Relaxed structures from a DFT study of Ta(NtBu)(NEt2)3 adsorbed on hydroxylated monoclinic HfO2(-111), with 2.3 terminal OH and 2.3 bridging OH per nm²

They can include metastable forms and reference structures, such as a clean host or a free molecule. Learned potentials proposed many of the starting structures, and made any amorphous part.

A slab (C16H55Hf48N4O104Ta), relaxed in r2SCAN+rVV10 with the first 60 atoms held:
228
Lattice="14.5298 0 0 -5.9445 12.018 0 0 0 35" pbc="T T F"
H 2.377 3.76 5
H 9.642 3.76 5
H -0.596 9.769 5
H 6.669 9.769 5
O 3.038 3.335 5.553
O 10.303 3.335 5.553
O 0.065 9.344 5.553
O 7.33 9.344 5.553
H 4.508 4.306 5.786
H 11.773 4.306 5.786
H 1.536 10.315 5.786
H 8.801 10.315 5.786
O -1.937 4.688 6.192
O 5.328 4.688 6.192
O -4.909 10.697 6.192
O 2.356 10.697 6.192
O 6.383 1.025 6.715
O 13.647 1.025 6.715
O 3.41 7.034 6.715
O 10.675 7.034 6.715
O 0.897 4.344 6.889
O 8.162 4.344 6.889
O -2.075 10.353 6.889
O 5.19 10.353 6.889
O 2.512 0.836 7.306
O 9.777 0.836 7.306
Hf -0.877 3.189 7.261
Hf 6.388 3.189 7.261
O -0.461 6.845 7.306
O 6.804 6.845 7.306
Hf -3.849 9.198 7.261
Hf 3.416 9.198 7.261
Hf 4.537 0.309 7.466
Hf 11.802 0.309 7.466
O 4.497 2.43 7.526
O 11.762 2.43 7.526
Hf 2.509 2.982 7.482
Hf 9.774 2.982 7.482
Hf 1.565 6.318 7.466
Hf 8.83 6.318 7.466
O 1.525 8.439 7.526
O 8.79 8.439 7.526
Hf -0.463 8.991 7.482
Hf 6.802 8.991 7.482
Hf 0.645 0.096 7.785
Hf 7.91 0.096 7.785
Hf -2.327 6.104 7.785
Hf 4.938 6.104 7.785
O 3.116 4.888 8.185
O 10.381 4.888 8.185
O 0.143 10.897 8.185
O 7.408 10.897 8.185
O 0.657 2.218 8.376
O 7.922 2.218 8.376
O -2.315 8.227 8.376
O 4.95 8.227 8.376
O -1.284 4.466 8.727
O 5.981 4.466 8.727
O -4.257 10.475 8.727
O 3.008 10.475 8.727
O 4.59 0.513 9.431
O 11.856 0.515 9.433
O 1.625 6.525 9.435
O 8.884 6.524 9.434
O 2.806 2.791 9.786
O 10.07 2.79 9.784
O -0.165 8.795 9.79
O 7.101 8.798 9.786
O 0.328 0.154 9.938
O 7.596 0.156 9.936
O -2.646 6.162 9.936
O 4.623 6.163 9.941
Hf 2.763 4.938 10.301
Hf 10.029 4.936 10.295
Hf -0.206 10.941 10.296
Hf 7.059 10.944 10.294
Hf 0.922 2.1 10.547
Hf 8.185 2.1 10.543
Hf -2.051 8.106 10.541
O 0.88 4.226 10.614
O 8.146 4.229 10.616
Hf 5.217 8.11 10.551
O -2.09 10.236 10.619
O 5.175 10.237 10.613
O -1.085 2.584 10.676
O 6.18 2.593 10.672
Hf -1.128 4.712 10.75
O -4.06 8.597 10.669
O 3.214 8.593 10.687
Hf -4.1 10.722 10.749
Hf 6.138 4.718 10.751
Hf 3.17 10.725 10.75
Hf 4.3 1.881 10.98
Hf 11.562 1.88 10.983
Hf 1.331 7.883 10.991
Hf 8.592 7.889 10.987
O -0.537 6.655 11.349
O 2.435 0.651 11.351
O 9.7 0.655 11.354
O 6.729 6.662 11.357
O 4.255 4.03 11.51
O 11.518 4.031 11.501
O 1.295 10.037 11.494
O 8.548 10.039 11.506
O 5.458 0.304 11.832
O 12.709 0.288 11.845
O 9.74 6.299 11.85
O 2.466 6.287 11.863
O 1.044 2.331 12.58
O 8.311 2.332 12.576
O -1.956 8.318 12.567
O 5.361 8.355 12.581
O -0.866 4.576 12.92
O 6.407 4.593 12.921
O -3.832 10.596 12.921
O 3.436 10.616 12.929
O 3.947 1.923 13.079
O 11.213 1.936 13.08
O 0.958 7.934 13.083
O 8.243 7.939 13.089
Hf 2.124 0.699 13.504
Hf 9.386 0.71 13.508
Hf -0.856 6.71 13.497
Hf 6.411 6.719 13.51
O -0.426 10.388 13.663
Hf 5.504 0.49 13.796
Hf 12.772 0.499 13.806
Hf 4.549 3.826 13.799
Hf 11.813 3.83 13.807
O 2.559 4.37 13.784
O 9.824 4.38 13.751
Hf 2.519 6.507 13.839
Hf 9.796 6.506 13.813
Hf 1.578 9.833 13.797
Hf 8.844 9.837 13.812
O 6.855 10.391 13.764
Hf 7.933 3.631 14.035
O -2.715 5.966 14.014
O 4.554 5.964 14.004
Hf -2.291 9.637 14.022
O -5.683 11.976 13.997
O 1.576 11.979 14.007
Hf 0.666 3.621 14.052
Hf 4.963 9.647 14.053
O 3.19 8.472 14.34
O -1.109 2.468 14.426
O 6.159 2.472 14.404
O -4.079 8.479 14.425
O 0.662 5.785 14.559
O 7.948 5.796 14.577
O -2.278 11.797 14.574
O 4.986 11.824 14.563
O 1.744 2.093 15.089
O 8.999 2.132 15.103
O -1.214 8.145 15.064
O 6.025 8.13 15.107
H 2.577 2.466 15.48
H 9.825 2.517 15.5
H -0.39 8.532 15.471
H 6.846 8.517 15.511
O 4.017 3.413 15.733
O 11.28 3.466 15.744
O 1.002 9.505 15.682
O 8.302 9.473 15.745
H 4.702 2.958 16.231
H 11.956 3.017 16.258
H 2.742 5.696 16.279
H 8.972 9.025 16.269
H 3.767 9.851 16.371
H 1.476 9.361 16.525
H 3.033 7.43 16.59
H 5.098 6.101 16.724
H 1.937 11.616 16.712
H 1.738 3.954 16.805
H -1.4 6.193 16.91
H -2.84 7.182 16.988
H 0.117 4.643 17.097
C 3.004 6.442 17.056
H 4.9 10.979 17.175
H -2.231 9.24 17.299
C 4.203 10.154 17.334
H -0.707 10.118 17.364
H 8.98 0.627 17.636
C 0.994 4.191 17.567
C 4.398 6.091 17.56
C -2.197 6.526 17.576
H 4.74 9.291 17.73
C 2.342 11.804 17.707
H -2.784 5.659 17.886
H 0.702 3.248 18.033
H 4.426 5.1 18.015
C -1.418 9.553 17.97
N 1.96 6.457 18.076
H 4.734 6.825 18.294
N 2.118 9.461 18.344
C 3.048 10.561 18.263
H 7.461 0.066 18.366
N -0.736 8.372 18.488
C 1.6 5.14 18.597
H -2.526 11.287 18.64
C -1.613 7.238 18.79
H 2.48 4.655 19.045
Ta 1.163 8.067 18.956
C -1.981 10.444 19.071
H 0.893 5.279 19.425
H -1.04 6.508 19.383
H -2.424 7.568 19.457
H 4.288 11.734 19.611
H -2.67 9.897 19.72
H -1.171 10.836 19.689
C 3.606 10.881 19.655
H 3.856 7.8 20.092
H 4.147 10.025 20.06
H 2.786 11.124 20.334
H 3.414 6.202 20.695
C 3.633 7.228 20.996
N 1.248 7.907 20.96
H -0.821 8.096 21.174
H 4.532 7.225 21.615
H 0.196 10.339 21.697
C 2.47 7.84 21.753
C 0.076 8.182 21.79
H 2.762 8.84 22.106
C 0.083 9.558 22.451
H 0.001 7.407 22.569
H 2.269 7.242 22.654
H -0.854 9.727 22.985
H 0.897 9.659 23.17

The free adsorbate (C16H39N4Ta), relaxed in r2SCAN+rVV10:
60
C16H39N4Ta
Ta 0.029 -0.057 0.002
C -2.215 2.517 -2.075
C -2.57 1.603 -0.896
C -3.07 2.451 0.279
C -3.669 0.623 -1.325
N -1.405 0.867 -0.495
H -1.438 3.226 -1.785
H -3.091 3.08 -2.407
H -1.845 1.924 -2.913
H -3.944 3.04 -0.009
H -2.285 3.133 0.612
H -3.346 1.808 1.117
H -3.916 -0.049 -0.501
H -3.329 0.023 -2.171
H -4.574 1.159 -1.621
C -1.654 -3.905 -0.514
C -1.282 -2.61 -1.228
N -0.122 -1.934 -0.66
C 1.119 -2.699 -0.685
C 1.576 -3.114 -2.079
H -1.829 -3.722 0.548
H -0.874 -4.663 -0.604
H -2.567 -4.321 -0.945
H -2.119 -1.913 -1.173
H -1.123 -2.82 -2.295
H 1.045 -3.586 -0.039
H 1.91 -2.081 -0.237
H 0.888 -3.832 -2.528
H 2.56 -3.584 -2.034
H 1.635 -2.242 -2.733
C 3.923 -0.019 -1.15
C 2.931 0.615 -0.179
N 1.62 0.886 -0.76
C 1.593 2.045 -1.647
C 1.485 3.368 -0.895
H 4.877 -0.211 -0.655
H 4.118 0.634 -2.001
H 3.536 -0.963 -1.536
H 3.362 1.537 0.239
H 2.804 -0.052 0.684
H 2.489 2.053 -2.28
H 0.74 1.943 -2.319
H 2.321 3.509 -0.207
H 1.477 4.212 -1.589
H 0.56 3.387 -0.315
C 0.499 2.044 3.284
C -0.47 0.926 2.908
N 0.124 -0.045 1.997
C 0.892 -1.089 2.667
C 0.026 -2.209 3.233
H 0.036 2.744 3.984
H 0.799 2.594 2.39
H 1.401 1.648 3.755
H -1.349 1.357 2.427
H -0.823 0.422 3.818
H 1.606 -1.531 1.959
H 1.509 -0.649 3.463
H 0.638 -2.957 3.744
H -0.702 -1.824 3.948
H -0.519 -2.698 2.424
